Relaxed structures: Fm-3m Rb2O(110) on C2/c SrAl4O7(001)

2 cells of Rb2O(110) on 1 of SrAl4O7(001), with [1-12] along [1-10]; the film is strained by −3.0% and −5.0% in the plane and +4.7% along its normal. The learned potential PET-MAD placed the film on the substrate, for up to three pairs of terminations. DFT then relaxed up to 6 Å on each side of the interface, with the rest of the substrate held and the rest of the film rigid, and the same atoms of each slab alone.

The interface (28 Al, 65 O, 32 Rb and 7 Sr atoms), relaxed in r2SCAN+rVV10:
132
Lattice="7.9122 0 0 2.7804 7.4076 0 0 0 50.4" pbc="T T F"
O 5.513 3.321 6.775
O 0.532 1.314 6.933
O 4.461 6.036 7.29
O 9.415 6.733 7.368
Sr 5.153 1.319 7.544
Al 3.204 7.108 7.576
Al 1.596 2.304 7.731
Al 5.341 4.657 7.791
O 1.522 3.929 8.139
Al 8.683 5.45 8.191
O 6.952 5.383 8.424
O 2.767 1.572 8.776
O 4.817 4.062 9.429
O 3.344 7.302 9.471
O 6.145 1.507 9.876
O 8.833 5.983 10.028
Al 2.119 0.539 10.062
Al 7.032 5.622 10.191
Al 6.975 0.094 10.375
Sr 2.61 3.799 10.381
Al 5.638 3.017 10.543
O 6.074 6.898 10.781
O 6.924 4.131 11.149
O 1.726 1.633 11.396
O 4.561 2.734 11.9
O 7.341 0.217 12.163
O 2.946 4.882 12.548
Al 0.644 1.4 12.742
Al 7.205 4.337 12.902
Sr 3.811 0.555 12.98
O 8.051 5.855 12.98
Al 9.769 6.114 13.057
Al 4.132 3.816 13.218
O 7.976 2.885 13.411
O 5.666 4.538 13.796
O 1.507 0.618 14.059
O 3.533 2.873 14.559
O 10.066 6.361 14.822
O 4.976 0.606 15.207
Al 3.688 7.082 15.4
Sr 1.229 2.936 15.639
Al 5.962 4.785 15.561
O 7.681 5.043 15.639
Al 8.527 6.562 15.716
Al 4.395 2.091 15.876
O 4.874 6.017 16.07
O 5.61 3.274 16.455
O 0.478 0.757 16.718
O 3.302 1.861 17.218
O 8.862 6.752 17.481
O 1.686 4.009 17.866
Al 7.297 0.527 18.059
Al 5.945 3.464 18.22
O 6.791 4.983 18.297
Sr 5.331 7.09 18.297
Al 8.51 5.241 18.375
Al 2.872 2.943 18.535
O 6.716 2.012 18.729
O 4.406 3.665 19.114
O 3.033 7.135 19.35
O 2.269 1.972 19.852
O 8.771 5.487 20.158
Al 2.409 6.196 20.668
O 6.428 7.087 20.686
Al 4.724 3.917 20.853
O 6.438 4.153 20.983
Sr 7.876 2.087 21.055
Al 3.133 1.252 21.2
Al 7.282 5.661 21.172
O 3.604 5.133 21.32
O 4.369 2.419 21.732
O 9.942 7.273 21.998
O 1.974 1.166 22.504
O 7.689 5.774 22.94
Sr 4.087 6.361 23.341
Al 8.948 6.989 23.432
Al 4.687 2.612 23.5
O 5.551 4.114 23.695
O 5.426 1.093 23.906
O 8.322 3.059 23.881
Al 1.811 1.981 24.069
Al 7.229 4.432 24.12
O 3.273 2.866 24.486
O 9.942 6.341 24.694
O 1.659 0.744 25.317
O 7.136 4.881 25.832
Rb 7.101 1.571 25.929
Rb 4.159 0.187 26.01
Rb 4.493 5.236 26.116
Rb 1.667 4.168 26.194
Rb 0.942 0.372 28.448
Rb 6.366 4.063 28.527
Rb 3.598 2.34 28.62
Rb 8.886 6.1 28.635
O 3.602 5.043 28.741
O 6.171 1.352 28.756
Rb 4.877 0.445 31.08
O 2.244 1.36 31.082
Rb 7.526 2.279 31.08
Rb 2.311 4.149 31.08
O 7.59 5.064 31.082
Rb 4.96 5.983 31.08
Rb 0.921 0.445 33.561
O 6.2 1.36 33.563
Rb 3.57 2.279 33.561
Rb 6.267 4.149 33.561
O 3.634 5.064 33.563
Rb 8.916 5.983 33.561
Rb 4.877 0.445 36.042
O 2.244 1.36 36.044
Rb 7.526 2.279 36.042
Rb 2.311 4.149 36.042
O 7.59 5.064 36.044
Rb 4.96 5.983 36.042
Rb 0.921 0.445 38.523
O 6.2 1.36 38.526
Rb 3.57 2.279 38.523
Rb 6.267 4.149 38.523
O 3.634 5.064 38.526
Rb 8.916 5.983 38.523
Rb 4.868 0.434 41.008
Rb 7.531 2.28 41.007
Rb 2.302 4.138 41.008
Rb 4.965 5.984 41.007
O 2.238 1.357 41.201
O 7.585 5.061 41.201
O 6.2 1.354 43.227
O 3.635 5.058 43.227
Rb 0.878 0.405 43.605
Rb 3.627 2.306 43.613
Rb 6.224 4.109 43.605
Rb 8.973 6.01 43.613

The strained slab of Fm-3m Rb2O(110) alone (16 O and 32 Rb atoms), relaxed in r2SCAN+rVV10:
48
Lattice="7.9122 0 0 2.7804 7.4076 0 0 0 30.72" pbc="T T F"
Rb 4.834 0.407 6.588
Rb 7.572 2.303 6.585
Rb 2.268 4.111 6.588
Rb 5.006 6.007 6.585
O 2.246 1.354 6.925
O 7.593 5.058 6.925
O 6.2 1.354 8.986
O 3.634 5.058 8.986
Rb 0.912 0.432 9.163
Rb 3.576 2.277 9.164
Rb 6.258 4.136 9.163
Rb 8.922 5.981 9.164
Rb 4.874 0.439 11.636
O 2.241 1.354 11.639
Rb 7.523 2.273 11.636
Rb 2.308 4.143 11.636
O 7.587 5.058 11.639
Rb 4.957 5.977 11.636
Rb 0.918 0.439 14.118
O 6.197 1.354 14.12
Rb 3.567 2.273 14.117
Rb 6.264 4.143 14.118
O 3.631 5.058 14.12
Rb 8.913 5.977 14.117
Rb 4.874 0.439 16.599
O 2.241 1.354 16.601
Rb 7.523 2.273 16.598
Rb 2.308 4.143 16.599
O 7.587 5.058 16.601
Rb 4.957 5.977 16.598
Rb 0.918 0.439 19.08
O 6.197 1.354 19.082
Rb 3.567 2.273 19.079
Rb 6.264 4.143 19.08
O 3.631 5.058 19.082
Rb 8.913 5.977 19.079
Rb 4.865 0.427 21.565
Rb 7.527 2.273 21.563
Rb 2.299 4.131 21.565
Rb 4.962 5.977 21.563
O 2.235 1.351 21.758
O 7.581 5.054 21.758
O 6.197 1.348 23.784
O 3.631 5.051 23.784
Rb 0.875 0.399 24.162
Rb 3.624 2.3 24.169
Rb 6.221 4.102 24.162
Rb 8.97 6.004 24.169
